Relaxed structures: amorphous SiO2/HfO2 with an oxide layer of 50% Al and 50% Sm

Each slab has the added oxide between SiO2 below and HfO2 above. Learned potentials melted, quenched and relaxed it. DFT then relaxed only its middle, for up to 12 steps.

A slab (Al4Hf24O108Si24Sm4), relaxed in r2SCAN:
164
Lattice="10.5 0 0 0 10.5 0 0 0 29" pbc="T T F"
O 3.003 5.303 5.247
O 2.218 7.992 5.281
O 0.328 6.162 5.481
O 0.389 10.054 5.518
O 3.007 0.001 5.81
O 3.948 2.685 5.801
Si 1.937 6.441 5.786
O 8.006 0.011 5.939
O 5.602 4.932 6.028
O 9.13 8.247 6.007
Si 1.809 9.397 6.043
Si 4.059 4.326 6.093
O 8.254 5.712 6.245
Si 9.46 9.825 6.302
Si 9.542 6.713 6.359
Si 3.913 1.186 6.52
O 5.473 0.71 6.676
Si 6.841 5.403 7.025
Si 6.946 0.243 7.182
O 2.064 6.485 7.411
O 3.537 4.511 7.574
O 1.465 8.93 7.606
O 6.519 6.773 7.848
O 9.767 10.467 7.792
O 10.076 6.903 7.885
O 3.166 1.264 7.965
O 7.665 1.368 8.133
O 7.048 4.171 8.08
O 6.835 9.361 8.052
Si 1.074 7.456 8.246
Si 3.358 2.994 8.496
Si 9.141 1.09 8.808
Si 6.793 7.977 8.907
O 10.055 2.446 9.043
O 4.817 2.998 9.175
O 2.085 3.198 9.447
Si 6.271 3.672 9.419
O 8.165 7.73 9.736
O 1.241 7.287 9.827
Si 0.564 3.269 10.007
O 0.166 4.839 10.121
O 5.711 8.184 10.082
O 9.094 0.373 10.269
O 7.068 2.532 10.258
O 6.174 4.964 10.409
Si 0.583 6.215 10.863
O 3.719 7.043 11.209
Si 8.424 7.613 11.33
Si 4.797 8.264 11.401
O 4.044 9.717 11.413
O 0.431 2.658 11.493
O 9.863 6.969 11.569
Si 8.798 0.1 11.824
Si 6.994 2.469 11.872
Si 6.706 5.171 11.935
O 1.995 0.667 12.02
O 8.362 9.068 12.041
O 1.584 5.941 12.11
O 7.418 6.591 12.06
O 7.694 3.899 12.306
O 7.671 1.112 12.383
O 5.48 2.508 12.438
Si 2.761 6.987 12.5
Si 0.799 1.562 12.608
Si 2.941 9.978 12.576
O 2.136 8.517 12.748
O 10.062 0.449 12.809
O 5.291 8.036 12.896
O 5.481 5.063 12.983
Si 5.125 3.578 13.63
O 3.311 6.603 13.979
O 3.45 10.448 14.03
O 0.905 2.173 14.086
O 3.632 3.481 14.114
Al 4.987 7.49 14.569
O 6.188 3.338 14.842
O 6.382 8.531 15.081
Sm 1.616 7.245 15.416
Sm 10.269 0.717 15.494
O 1.13 9.429 15.513
O 0.691 5.094 15.644
Sm 2.231 3.467 15.687
O 5.382 6.044 15.711
O 3.801 8.29 15.892
Hf 2.979 10.181 15.944
O 8.124 0.478 16.29
Hf 6.617 4.625 16.253
O 8.343 5.606 16.257
Hf 6.503 9.84 16.396
O 1.722 1.415 16.513
O 4.834 0.545 16.566
Al 9.794 4.653 16.563
O 9.424 2.94 16.817
O 2.129 6.973 17.553
O 6.482 2.957 17.735
O 3.426 4.56 17.674
Sm 4.4 6.724 17.75
O 6.699 8.284 17.812
O 10.236 0.512 18.018
O 2.654 10.09 18.044
Hf 8.389 1.62 18.119
O 6.527 5.582 18.127
O 9.972 7.971 18.071
O 10.052 5.454 18.182
Hf 8.238 6.936 18.331
O 6.677 0.324 18.415
Al 1.518 1.249 18.371
Hf 4.998 1.581 18.392
O 3.109 2.099 18.546
Al 0.856 6.875 18.71
O 0.987 3.01 19.105
O 4.625 8.332 19.429
O 8.359 3.249 19.456
Hf 3.085 3.97 19.486
Hf 10.027 9.593 19.541
Hf 6.494 4.311 19.652
Hf 6.373 9.287 19.718
O 4.938 3.085 19.81
Hf 10.102 4.179 19.79
O 1.214 8.321 19.791
O 8.24 8.498 19.783
Hf 2.923 9.353 19.821
O 4.748 0.297 20.036
O 1.311 0.406 20.04
O 8.572 0.586 19.987
O 4.701 5.546 19.986
O 1.317 5.571 19.979
O 8.252 5.768 20.024
O 3.04 2.216 21.635
O 6.537 2.216 21.631
O 10.038 2.218 21.632
O 3.041 7.463 21.618
O 6.544 7.467 21.617
O 10.047 7.464 21.616
O 3.044 4.934 21.818
O 6.542 4.937 21.81
O 10.042 4.936 21.816
O 3.042 10.188 21.822
O 6.541 10.19 21.826
O 10.043 10.19 21.82
Hf 1.292 0.805 22.114
Hf 4.791 0.805 22.118
Hf 8.293 0.805 22.115
Hf 1.294 6.051 22.098
Hf 4.793 6.053 22.097
Hf 8.293 6.054 22.096
Hf 3.043 3.469 23.216
Hf 6.542 3.472 23.211
Hf 10.04 3.47 23.214
Hf 3.042 8.712 23.206
Hf 6.543 8.714 23.207
Hf 10.044 8.713 23.203
O 1.288 2.171 23.588
O 4.793 2.174 23.592
O 8.29 2.176 23.587
O 1.292 4.614 23.632
O 4.793 4.618 23.632
O 8.289 4.62 23.63
O 1.292 7.415 23.574
O 4.796 7.42 23.569
O 8.295 7.421 23.569
O 1.292 9.857 23.636
O 4.789 9.861 23.641
O 8.295 9.862 23.636

A slab (Al4Hf24O108Si24Sm4), relaxed in r2SCAN:
164
Lattice="10.5 0 0 0 10.5 0 0 0 29" pbc="T T F"
O 5.545 3.432 5.445
O 0.218 3.483 5.44
O 7.656 1.917 5.513
O 2.867 2.865 5.478
O 0.972 0.906 5.576
O 0.403 8.743 5.633
O 8.999 10.304 5.633
O 8.203 4.44 5.849
O 10.279 6.094 5.75
Si 1.363 2.436 5.967
Si 7.058 3.302 6.061
Si 9.795 4.607 6.2
O 2.228 7.192 6.163
Si 0.024 10.211 6.155
Si 4.264 2.882 6.324
Si 7.805 0.562 6.378
Si 0.621 7.326 6.373
O 6.435 10.212 6.374
O 4.045 9.175 6.623
O 4.459 1.349 6.853
Si 3.308 7.849 7.172
Si 5.028 10.358 7.156
O 4.31 6.599 7.462
O 1.403 2.57 7.588
O 6.815 3.069 7.632
O 4.238 3.925 7.582
O 10.083 4.404 7.812
O 6.665 5.799 7.777
O 0.079 10.281 7.792
O 8.265 0.832 7.923
O 2.075 5.135 7.993
O 0.199 7.421 7.958
Si 3.682 5.298 8.215
Si 1.043 3.939 8.388
Si 6.808 4.444 8.423
O 2.537 8.238 8.56
O 5.268 10.115 8.736
Si 9.358 0.05 8.844
Si 9.876 7.607 9.338
O 9.096 9.043 9.404
O 8.784 6.424 9.457
Si 3.785 9.238 9.473
O 4.264 5.569 9.75
O 1.485 3.573 9.928
O 7.316 4.237 9.914
O 9.363 1.069 10.056
O 4.531 8.147 10.359
O 2.879 10.192 10.432
Si 7.832 5.694 10.497
O 0.228 7.392 10.705
O 6.526 6.555 10.828
Si 4.924 6.663 10.808
O 3.99 3.393 11.113
Si 2.425 3.921 11.225
O 2.267 5.524 11.411
Si 9.847 1.291 11.55
O 0.527 0.206 11.746
O 6.018 1.653 11.722
O 10.052 2.841 11.709
O 8.614 5.265 11.845
Si 2.051 10.116 11.869
Si 5.147 2.965 12.184
Hf 1.189 6.824 12.291
O 4.527 6.58 12.393
O 2.001 8.593 12.397
O 1.844 3.323 12.627
O 6.316 4.043 12.638
O 8.601 0.962 12.69
Si 6.892 0.836 12.823
O 2.714 0.521 13.008
Si 7.75 4.716 13.126
O 6.478 9.846 13.13
Al 0.046 3.607 13.188
O 4.288 2.658 13.52
O 0.478 5.315 13.724
O 8.729 3.588 13.836
O 7.569 5.986 14.041
Si 4.289 6.627 13.991
Hf 2.405 2.015 14.236
O 2.647 6.647 14.199
O 6.821 1.642 14.278
O 0.236 2.178 14.337
Al 8.859 1.862 14.437
O 4.902 5.325 14.736
Al 1.717 5.377 15.016
O 4.893 7.84 14.951
Sm 6.247 9.785 15.316
Sm 5.333 3.164 15.426
O 2.582 3.909 15.487
O 3.506 1.187 15.677
O 8.581 0.861 15.851
Sm 6.628 6.31 15.893
O 7.726 8.305 16.072
O 7.269 4.16 16.356
O 1.584 5.928 16.701
Sm 3.073 7.787 17.142
O 4.81 9.615 17.338
Al 2.62 4.476 17.36
O 5.042 2.279 17.465
O 4.16 5.609 17.539
O 2.15 9.77 17.463
O 10.025 2.629 17.608
O 9.975 9.525 17.622
Hf 3.389 0.908 17.704
O 9.234 6.072 17.701
Hf 8.898 0.823 17.791
O 2.415 2.701 17.77
Hf 8.489 4.062 17.93
Hf 8.527 8.091 17.894
O 6.639 7.378 18.414
O 7.511 9.883 18.48
O 7.634 2.213 18.554
O 1.63 7.669 18.929
O 1.692 4.609 18.968
O 6.849 4.581 19.022
Hf 0.356 6.102 19.093
Hf 5.687 9.354 19.093
Hf 0.868 9.617 19.107
Hf 0.872 2.632 19.158
Hf 5.81 2.698 19.202
Hf 5.333 5.929 19.177
O 1.964 0.855 19.361
O 4.776 0.73 19.529
O 9.949 0.792 19.595
O 4.411 7.785 19.587
O 4.447 4.16 19.717
O 9.751 4.273 19.653
O 9.645 7.813 19.663
O 0.448 2.521 21.28
O 5.697 2.52 21.278
O 0.45 6.022 21.281
O 5.7 6.022 21.28
O 0.449 9.521 21.279
O 5.699 9.521 21.28
O 3.171 2.519 21.474
O 8.421 2.518 21.473
O 3.17 6.017 21.475
O 8.422 6.018 21.475
O 3.171 9.516 21.475
O 8.421 9.518 21.475
Hf 4.284 0.768 21.762
Hf 9.535 0.768 21.762
Hf 4.285 4.268 21.763
Hf 9.536 4.267 21.763
Hf 4.286 7.768 21.764
Hf 9.535 7.769 21.763
Hf 1.699 2.517 22.863
Hf 6.948 2.517 22.863
Hf 1.699 6.016 22.866
Hf 6.949 6.016 22.865
Hf 1.699 9.515 22.865
Hf 6.949 9.516 22.863
O 0.403 0.77 23.236
O 5.652 0.772 23.236
O 0.403 4.27 23.237
O 5.653 4.27 23.235
O 0.402 7.772 23.239
O 5.652 7.771 23.239
O 2.844 0.766 23.285
O 8.094 0.766 23.286
O 2.845 4.266 23.289
O 8.095 4.266 23.288
O 2.844 7.764 23.288
O 8.094 7.766 23.287

A slab (Al4Hf24O108Si24Sm4), relaxed in r2SCAN:
164
Lattice="10.5 0 0 0 10.5 0 0 0 29" pbc="T T F"
O 1.528 5.65 5.375
O 10.086 7.745 5.474
O 4.692 8.739 5.515
O 2.846 0.21 5.623
O 0.362 1.265 5.65
O 2.357 2.89 5.576
O 7.409 8.107 5.562
O 3.949 4.829 5.999
O 2.122 8.178 5.994
O 8.904 10.155 6.043
Si 1.901 1.433 6.138
Si 2.369 4.428 6.129
Si 0.961 7.053 6.056
Si 8.849 8.543 6.195
Si 3.306 9.261 6.222
O 8.444 2.309 6.275
O 6.804 4.389 6.288
Si 5.981 8.136 6.326
Si 9.491 1.085 6.495
Si 5.364 5.053 6.769
O 5.612 6.641 6.809
Si 8.04 3.655 7.098
O 9.398 4.539 7.35
O 1.598 4.3 7.585
O 0.579 6.617 7.573
O 6.166 9.104 7.633
O 1.927 1.31 7.771
O 8.875 8.168 7.769
O 3.611 9.394 7.821
O 9.86 1.13 8.082
Si 0.256 5.11 8.088
O 5.057 4.369 8.2
O 7.438 3.297 8.576
Si 4.966 9.235 8.712
Si 0.757 1.27 8.887
Si 6.065 3.808 9.333
O 4.702 7.801 9.438
Si 8.992 8.09 9.385
O 0.305 4.994 9.674
O 0.989 2.533 9.795
O 10.398 7.46 9.8
O 5.232 10.322 9.913
O 0.888 0.082 9.989
O 8.979 9.575 10.048
O 5.119 2.799 10.195
O 6.428 4.992 10.391
O 2.301 7.208 10.416
O 7.972 7.259 10.352
Si 1.128 3.944 10.586
O 2.778 4.14 10.701
Si 3.793 7.617 10.765
Si 10.248 9.953 10.986
Si 0.854 7.36 11.098
Si 4.031 3.273 11.332
Si 5.189 9.825 11.507
O 4.482 6.466 11.637
O 6.312 8.679 11.57
O 3.768 9.017 11.602
Si 5.733 5.484 11.766
O 0.581 8.807 11.791
O 0.339 3.61 11.907
Si 7.519 7.696 11.868
O 9.781 0.484 12.107
O 0.659 6.196 12.161
O 3.477 2.144 12.28
O 4.992 4.176 12.421
Sm 1.256 1.708 12.551
O 6.88 6.307 12.612
O 5.44 0.196 12.816
O 8.438 8.333 13.024
Si 0.788 5.444 13.629
O 1.919 4.293 13.74
Sm 8.598 0.218 14.031
O 9.724 5.056 14.118
O 10.272 2.076 14.152
Al 5.226 10.299 14.546
O 2.278 1.403 14.587
O 7.768 2.573 14.576
Sm 3.685 3.235 14.573
Al 9.328 3.447 14.633
O 1.257 6.618 14.652
O 5.443 1.465 15.148
Sm 7.677 7.347 15.063
O 6.707 9.418 15.074
O 3.78 9.556 15.215
Si 6.565 2.501 15.677
O 9.904 0.181 15.79
Hf 0.948 1.86 15.899
O 5.773 3.912 15.868
O 9.557 7.945 15.987
Al 0.57 7.042 16.131
O 9.944 3.334 16.285
O 2.37 3.359 16.388
Hf 3.13 9.337 16.994
O 1.292 8.34 17.12
O 7.109 2.226 17.186
O 7.276 7.491 17.281
O 0.689 5.806 17.448
O 4.523 8.001 17.414
Hf 9.949 9.518 17.433
O 1.246 0.465 17.472
O 4.613 0.063 17.662
O 4.285 5.307 17.691
O 7.996 10.18 17.739
O 7.967 4.94 17.833
Hf 6.226 9.135 17.927
Al 2.799 4.149 17.993
Hf 5.957 4.035 18.053
Hf 9.904 4.208 18.079
O 4.097 2.97 18.379
O 1.277 3.288 18.622
O 9.667 7.881 18.842
Hf 7.871 1.306 19.046
O 9.459 2.529 19.072
Hf 7.905 6.647 19.058
Hf 4.343 6.762 19.117
Hf 4.576 1.305 19.247
Hf 1.004 6.928 19.194
Hf 0.9 1.437 19.259
O 2.698 7.975 19.286
O 9.845 0.085 19.487
O 6.316 2.587 19.476
O 2.592 5.379 19.535
O 6.185 7.898 19.48
O 6.241 0.034 19.626
O 6.13 5.388 19.596
O 2.708 0.532 19.682
O 9.752 5.479 19.69
O 0.949 1.312 21.29
O 4.45 1.311 21.292
O 7.952 1.314 21.291
O 0.952 6.561 21.289
O 4.451 6.561 21.287
O 7.95 6.563 21.289
O 0.955 4.035 21.486
O 4.453 4.034 21.486
O 7.952 4.036 21.485
O 0.957 9.286 21.487
O 4.453 9.284 21.487
O 7.953 9.287 21.486
Hf 2.703 5.149 21.773
Hf 6.203 5.15 21.773
Hf 9.703 5.15 21.772
Hf 2.705 10.4 21.777
Hf 6.203 10.4 21.776
Hf 9.705 10.399 21.774
Hf 0.953 2.563 22.875
Hf 4.453 2.564 22.876
Hf 7.953 2.564 22.874
Hf 0.954 7.813 22.874
Hf 4.453 7.812 22.874
Hf 7.952 7.814 22.873
O 2.701 1.272 23.246
O 6.203 1.271 23.246
O 9.703 1.268 23.247
O 2.705 6.521 23.243
O 6.201 6.52 23.244
O 9.702 6.518 23.244
O 2.703 3.712 23.303
O 6.204 3.712 23.3
O 9.703 3.709 23.297
O 2.704 8.961 23.305
O 6.203 8.961 23.302
O 9.704 8.958 23.297

A slab (Al4Hf24O108Si24Sm4), relaxed in r2SCAN:
164
Lattice="10.5 0 0 0 10.5 0 0 0 29" pbc="T T F"
O 2.196 9.582 5.309
O 3.457 1.497 5.449
O 4.907 9.695 5.468
O 2.229 6.995 5.594
O 3.56 4.339 5.691
O 10.252 8.343 5.825
Si 3.481 10.419 5.88
Si 1.383 8.343 6.028
O 7.583 8.795 6.079
Si 3.714 2.834 6.378
Si 2.72 5.62 6.358
Si 6.082 9.27 6.544
O 10.402 2.577 6.589
O 9.355 0.16 6.664
O 1.267 4.969 6.679
Si 9.071 9.065 6.735
O 5.261 2.635 6.899
O 6.335 0.138 7.359
Si 9.438 1.567 7.445
Si 0.986 3.529 7.353
O 5.471 8.047 7.408
O 2.467 2.821 7.475
O 3.37 10.364 7.52
O 7.912 2.169 7.598
O 3.667 6.087 7.605
O 1.453 8.596 7.634
Si 6.341 1.71 7.715
O 9.073 8.654 8.324
Si 4.519 7.212 8.417
Si 2.511 9.425 8.538
O 0.241 3.894 8.726
O 10.253 1.353 8.839
O 9.43 6.233 9.065
O 3.45 8.221 9.128
O 5.887 2.125 9.261
O 5.369 6.536 9.534
Si 9.026 7.657 9.572
O 1.799 10.316 9.656
Si 0.043 5.156 9.776
O 6.795 4.529 9.984
O 1.659 5.496 9.98
Si 0.663 0.89 10.066
O 4.094 4.08 10.109
Si 5.604 3.409 10.236
O 7.63 7.329 10.309
Si 6.59 6.083 10.454
O 10.174 8.167 10.591
O 1.347 2.175 10.738
Si 2.916 4.961 10.877
O 10.276 0.22 11.251
O 9.957 4.969 11.287
O 3.526 6.28 11.556
O 5.743 2.955 11.779
Si 10.098 9.216 11.783
O 6.122 6.001 11.997
O 2.356 4.049 12.123
O 5.035 8.325 12.25
Si 1.491 2.697 12.259
O 8.607 9.133 12.406
Si 4.752 6.761 12.493
O 0.68 8.841 12.934
O 5.059 0.77 13.003
O 0.039 2.999 13.013
Al 9.927 4.675 13.021
Si 5.713 2.251 13.213
O 2.044 1.6 13.278
Al 5.337 9.588 13.321
O 7.167 2.152 13.903
O 4.474 6.299 14.001
Si 8.267 8.895 13.956
O 8.519 4.665 14.116
O 0.493 5.395 14.25
O 4.71 2.936 14.337
O 6.886 9.653 14.275
O 8.124 7.38 14.394
Si 0.589 9.058 14.54
O 4.359 9.388 14.762
O 9.525 9.647 14.776
Sm 3.49 0.94 14.872
Sm 0.225 1.584 14.853
Al 7.842 3.276 15.019
O 1.496 10.219 15.107
Al 7.711 5.944 15.319
O 0.801 7.726 15.366
Sm 4.583 4.892 15.546
Si 0.375 6.184 15.614
O 6.768 4.448 15.789
O 8.946 2.327 16.098
O 1.999 2.155 16.155
O 6.105 6.84 16.314
Sm 5.871 9.2 16.282
O 9.354 6.176 16.367
O 1.434 5.77 16.797
O 4.601 0.486 17.108
O 0.289 0.51 17.847
O 7.356 0.422 17.871
O 4.023 5.626 17.881
O 4.011 8.21 17.953
Hf 1.963 1.832 18.061
Hf 9.068 1.752 18.118
O 3.93 2.85 18.093
O 7.291 2.942 18.13
O 0.32 3.053 18.081
O 7.432 8.287 18.051
Hf 2.31 6.921 18.195
O 0.449 8.011 18.156
Hf 5.679 1.645 18.333
O 7.46 5.741 18.287
Hf 9.067 7.017 18.293
Hf 5.725 6.773 18.352
O 2.329 0.153 19.291
Hf 0.421 9.609 19.425
Hf 3.901 4.249 19.541
O 2.093 5.454 19.549
Hf 7.383 4.251 19.613
O 9.516 5.553 19.556
Hf 3.933 9.453 19.574
Hf 7.458 9.637 19.568
O 5.575 0.193 19.737
O 9.166 0.244 19.689
Hf 0.443 4.215 19.669
O 5.593 5.371 19.855
O 2.158 2.914 20.011
O 9.123 2.959 20.005
O 5.678 8.14 20.002
O 2.259 8.17 19.989
O 9.133 8.248 20.003
O 5.646 2.905 20.065
O 0.416 4.074 21.693
O 3.915 4.072 21.694
O 7.417 4.074 21.693
O 0.416 9.322 21.675
O 3.912 9.321 21.674
O 7.415 9.322 21.677
O 3.92 1.548 21.883
O 0.417 1.551 21.884
O 7.419 1.55 21.885
O 0.416 6.795 21.876
O 3.917 6.796 21.878
O 7.417 6.795 21.876
Hf 2.169 2.665 22.179
Hf 5.668 2.664 22.18
Hf 9.168 2.666 22.179
Hf 2.167 7.913 22.159
Hf 5.667 7.912 22.159
Hf 9.167 7.911 22.16
Hf 0.418 0.076 23.262
Hf 3.918 0.074 23.262
Hf 7.419 0.076 23.264
Hf 0.417 5.332 23.272
Hf 3.917 5.333 23.273
Hf 7.416 5.332 23.274
O 2.165 4.04 23.648
O 5.667 4.041 23.648
O 9.165 4.04 23.648
O 2.168 9.287 23.628
O 5.666 9.287 23.626
O 9.17 9.285 23.627
O 2.168 1.226 23.699
O 5.67 1.225 23.701
O 9.168 1.224 23.701
O 2.166 6.482 23.693
O 5.667 6.482 23.695
O 9.166 6.481 23.694

A slab (Al4Hf24O108Si24Sm4), relaxed in r2SCAN:
164
Lattice="10.5 0 0 0 10.5 0 0 0 29" pbc="T T F"
O 2.8 1.732 5.196
O 3.78 4.45 5.289
O 2.109 9.531 5.429
O 5.702 6.305 5.544
O 2.849 6.98 5.621
Si 4.111 5.93 5.94
Si 3.501 2.99 5.979
O 8.087 7.658 6.015
Si 2.239 0.499 6.127
O 0.204 7.961 6.327
Si 1.842 8.138 6.27
O 8.111 5.045 6.417
Si 7.133 6.383 6.417
O 4.866 2.257 6.469
O 9.102 10.183 6.532
O 0.777 1.049 6.554
O 8.94 2.442 6.842
Si 9.228 8.556 6.784
Si 9.775 1.052 7.141
O 2.535 3.349 7.243
O 3.264 0.193 7.408
Si 8.142 3.76 7.442
O 4.159 5.885 7.564
O 6.579 3.515 7.72
O 2.259 8.384 7.839
Si 5.511 2.351 7.943
O 6.653 6.576 7.959
O 4.837 8.443 7.973
Si 3.508 9.333 8.302
Si 5.133 6.892 8.407
O 8.918 8.432 8.375
O 6.283 1.079 8.589
O 9.939 0.973 8.761
Si 2.794 3.078 8.812
O 4.367 2.756 9.012
O 8.663 4.085 8.953
O 1.87 1.906 9.317
O 2.613 4.47 9.692
Si 0.488 1.338 9.906
O 4.638 6.44 9.921
Si 8.336 8.481 9.897
O 3.341 9.79 9.866
Si 6.977 0.782 10.007
O 8.017 10.069 10.054
Si 8.884 3.292 10.349
O 7.055 7.615 10.317
O 7.747 2.165 10.37
O 10.31 2.585 10.688
Si 3.545 5.373 10.652
O 0.867 10.468 10.653
O 9.475 8.001 10.972
O 5.914 0.608 11.174
Si 2.401 10.195 11.179
O 8.65 4.312 11.59
O 4.568 4.582 11.604
O 2.695 6.33 11.636
Sm 6.281 6.359 11.928
O 2.416 8.87 12.089
O 2.671 0.933 12.152
Si 2.108 7.428 12.648
Si 9.648 7.91 12.579
Al 6.517 1.196 12.657
O 0.556 7.125 12.849
Si 8.086 3.761 13.045
O 8.032 2.138 13.081
O 6.625 4.389 13.101
O 8.457 6.871 13.263
O 9.634 9.322 13.275
O 5.442 8.028 13.449
O 5.203 1.979 13.462
Al 2.083 1.764 13.594
O 2.591 3.455 13.593
Hf 4.481 3.84 13.594
O 6.816 10.493 13.839
O 4.683 5.691 14.151
O 2.845 7.394 14.167
O 8.955 4.434 14.255
O 0.459 1.766 14.36
Si 4.458 7.182 14.445
Sm 9.096 0.476 14.577
Si 8.731 6.004 14.694
Al 6.22 9.109 14.708
O 2.966 1.318 15.077
O 10.113 6.517 15.304
Hf 5.478 1.411 15.406
O 7.783 8.876 15.517
O 4.832 9.937 15.485
O 5.073 3.39 15.659
O 7.459 6.084 15.726
O 7.412 1.521 15.918
O 5.214 7.519 15.867
O 1.661 9.029 15.937
Sm 1.03 2.987 16.231
Hf 1.257 7.143 16.27
Hf 3.015 10.366 16.403
O 1.952 5.18 16.567
Si 6.279 6.595 16.78
O 9.635 0.025 17.202
O 4.567 1.392 17.249
Hf 8.526 8.809 17.3
Al 5.325 3.706 17.427
O 1.7 1.171 17.494
O 9.626 2.828 17.454
O 5.394 5.462 17.467
O 10.249 7.559 17.62
Hf 7.999 1.638 17.805
O 2.802 7.227 17.828
O 6.964 7.576 17.868
O 7.127 10.233 18.048
O 6.766 3.07 18.223
O 3.476 9.927 18.416
O 3.888 3.536 18.547
Hf 2.636 5.163 18.468
O 1.121 4.061 18.808
Hf 0.383 0.427 18.902
Hf 3.746 1.423 19.059
O 1.143 9.134 19.409
Hf 3.118 8.316 19.498
O 8.698 8.794 19.536
Sm 9.645 3.82 19.618
Hf 10.283 7.565 19.619
O 9.156 1.356 19.704
Hf 6.59 9.297 19.694
O 5.077 8.049 19.858
O 5.358 0.661 19.984
O 1.876 1.248 19.995
O 9.08 6.026 19.962
O 1.787 6.545 19.968
O 0.04 4.826 21.602
O 3.541 4.825 21.599
O 7.041 4.824 21.601
O 0.04 10.076 21.599
O 3.541 10.074 21.6
O 7.04 10.075 21.6
O 0.041 2.102 21.796
O 3.541 2.101 21.795
O 7.041 2.102 21.797
O 0.042 7.354 21.793
O 3.541 7.352 21.797
O 7.042 7.351 21.797
Hf 1.79 0.989 22.081
Hf 5.291 0.989 22.084
Hf 8.79 0.99 22.084
Hf 1.79 6.239 22.084
Hf 5.291 6.239 22.084
Hf 8.792 6.239 22.084
Hf 0.041 3.575 23.185
Hf 3.541 3.575 23.183
Hf 7.041 3.576 23.185
Hf 0.041 8.824 23.182
Hf 3.542 8.825 23.184
Hf 7.043 8.824 23.184
O 1.79 2.429 23.607
O 5.291 2.429 23.608
O 8.791 2.43 23.609
O 1.794 4.87 23.557
O 5.287 4.87 23.557
O 8.788 4.871 23.559
O 1.79 7.679 23.609
O 5.292 7.679 23.609
O 8.794 7.678 23.609
O 1.789 10.12 23.555
O 5.29 10.119 23.557
O 8.79 10.119 23.557

A slab (Al4Hf24O108Si24Sm4), relaxed in r2SCAN:
164
Lattice="10.5 0 0 0 10.5 0 0 0 29" pbc="T T F"
O 2.996 5.014 5.17
O 5.246 6.572 5.511
O 5.366 3.873 5.571
Si 4.455 5.193 5.873
O 0.257 4.085 6.135
O 7.318 8.254 6.106
Si 1.819 4.564 6.238
O 7.016 1.911 6.31
O 10.146 8.079 6.46
Si 5.887 7.631 6.596
O 3.101 0.407 6.691
Si 5.922 2.995 6.831
O 2.465 3.141 6.759
O 4.772 8.794 6.848
O 1.563 6.036 6.901
Si 8.675 8.676 6.943
O 8.685 10.321 6.992
Si 8.118 1.306 7.344
Si 0.922 7.451 7.34
O 2.119 8.527 7.277
Si 3.167 1.871 7.439
Si 3.418 9.474 7.424
O 9.255 2.443 7.455
O 4.248 5.209 7.531
O 4.739 2.2 7.587
Si 10.026 3.853 7.588
O 6.521 4.073 7.922
O 9.201 5.213 7.988
O 6.17 6.789 7.969
Si 5.619 5.339 8.441
O 8.483 7.932 8.369
O 0.644 3.569 8.742
O 7.323 1.287 8.758
O 0.328 7.123 8.834
O 2.486 1.594 8.895
Si 9.276 6.598 8.887
O 3.622 9.763 9.027
Si 1.749 2.868 9.666
O 5.628 5.162 10.041
O 2.659 4.123 10.206
Si 7.403 1.489 10.351
O 8.728 6.247 10.375
Si 2.979 9.81 10.497
O 7.271 3.083 10.561
O 1.39 9.7 10.654
O 8.811 1.008 11.015
O 1.035 2.225 10.957
O 6.193 0.687 11.13
Si 6.002 3.954 11.104
O 4.815 2.84 11.196
O 3.502 0.641 11.259
O 3.702 8.622 11.35
Si 2.753 4.949 11.615
O 2.253 6.486 11.595
Si 4.841 1.333 11.741
O 9.463 8.345 11.739
Si 8.665 6.961 11.849
Al 0.406 9.247 11.999
O 4.232 5.065 12.201
Si 2.976 7.691 12.438
Si 1.01 2.754 12.468
O 7.146 6.947 12.529
Si 9.113 1.148 12.612
O 1.637 4.229 12.603
O 6.546 4.45 12.55
Al 5.561 6.017 12.941
O 9.996 2.532 13.006
O 10.224 0.023 13.078
O 9.401 6.127 13.064
O 1.628 8.392 13.104
O 7.777 1.247 13.447
O 4.69 1.422 13.422
O 1.949 1.781 13.386
O 4.181 7.282 13.488
Si 3.323 1.913 14.283
Al 7.957 6.07 14.257
Sm 7.033 3.046 14.466
O 6.148 5.847 14.652
Sm 0.305 7.099 14.7
O 3.551 3.362 14.882
O 8.556 4.562 15.052
Sm 0.538 0.814 15.241
O 8.632 7.369 15.253
O 2.998 0.766 15.381
O 6.145 8.596 15.415
Hf 4.761 7.068 15.692
O 3.077 6.001 15.845
O 0.75 9.071 15.85
Sm 5.162 0.036 15.883
O 8.952 2.116 15.939
O 0.923 2.964 15.917
Al 9.805 3.826 16.125
O 5.969 2.169 16.162
O 0.473 5.392 16.168
Hf 2.496 4.214 16.432
O 3.762 8.706 16.472
O 7.968 10.22 16.544
Hf 7.603 8.254 16.772
Si 8.61 1.078 17.182
Hf 2.021 8.828 17.327
O 5.811 6.92 17.411
O 10.152 0.722 17.684
O 4.01 3.598 17.756
O 9.409 4.211 17.848
O 9.282 7.344 17.829
O 4.802 0.612 18.029
Hf 5.771 2.468 18.138
Hf 0.224 5.852 18.188
O 1.632 7.233 18.238
O 7.703 1.702 18.333
O 1.761 4.533 18.458
O 7.165 8.684 18.793
O 2.016 10.143 18.797
O 6.674 3.949 19.056
Hf 5.556 7.259 19.413
Hf 0.365 0.776 19.58
Hf 3.233 3.894 19.648
Hf 8.492 3.988 19.63
Hf 3.678 0.448 19.663
O 2.08 1.973 19.719
Hf 8.665 7.777 19.703
O 7.196 6.359 19.909
O 4.368 5.682 20.011
O 9.774 5.774 20.033
O 4.636 2.307 20.064
O 9.776 2.374 20.128
O 4.614 9.166 20.094
O 9.955 9.414 20.112
O 3.289 0.562 21.793
O 8.54 0.562 21.782
O 3.291 4.04 21.791
O 8.541 4.039 21.783
O 3.303 7.55 21.788
O 8.554 7.551 21.778
O 0.571 0.553 21.988
O 5.819 0.552 21.987
O 0.571 4.046 21.989
O 5.82 4.046 21.987
O 0.581 7.549 21.979
O 5.83 7.55 21.975
Hf 4.702 2.3 22.278
Hf 9.954 2.298 22.272
Hf 4.715 5.798 22.269
Hf 9.967 5.797 22.265
Hf 4.714 9.3 22.271
Hf 9.967 9.299 22.263
Hf 2.044 0.55 23.379
Hf 7.297 0.551 23.37
Hf 2.046 4.045 23.378
Hf 7.297 4.045 23.371
Hf 2.052 7.548 23.372
Hf 7.304 7.549 23.363
O 3.349 5.798 23.742
O 8.599 5.798 23.733
O 3.348 9.301 23.743
O 8.599 9.302 23.732
O 0.897 2.298 23.801
O 3.34 2.301 23.76
O 6.149 2.3 23.8
O 8.591 2.3 23.751
O 0.907 5.802 23.796
O 6.159 5.803 23.792
O 0.907 9.296 23.794
O 6.16 9.297 23.793
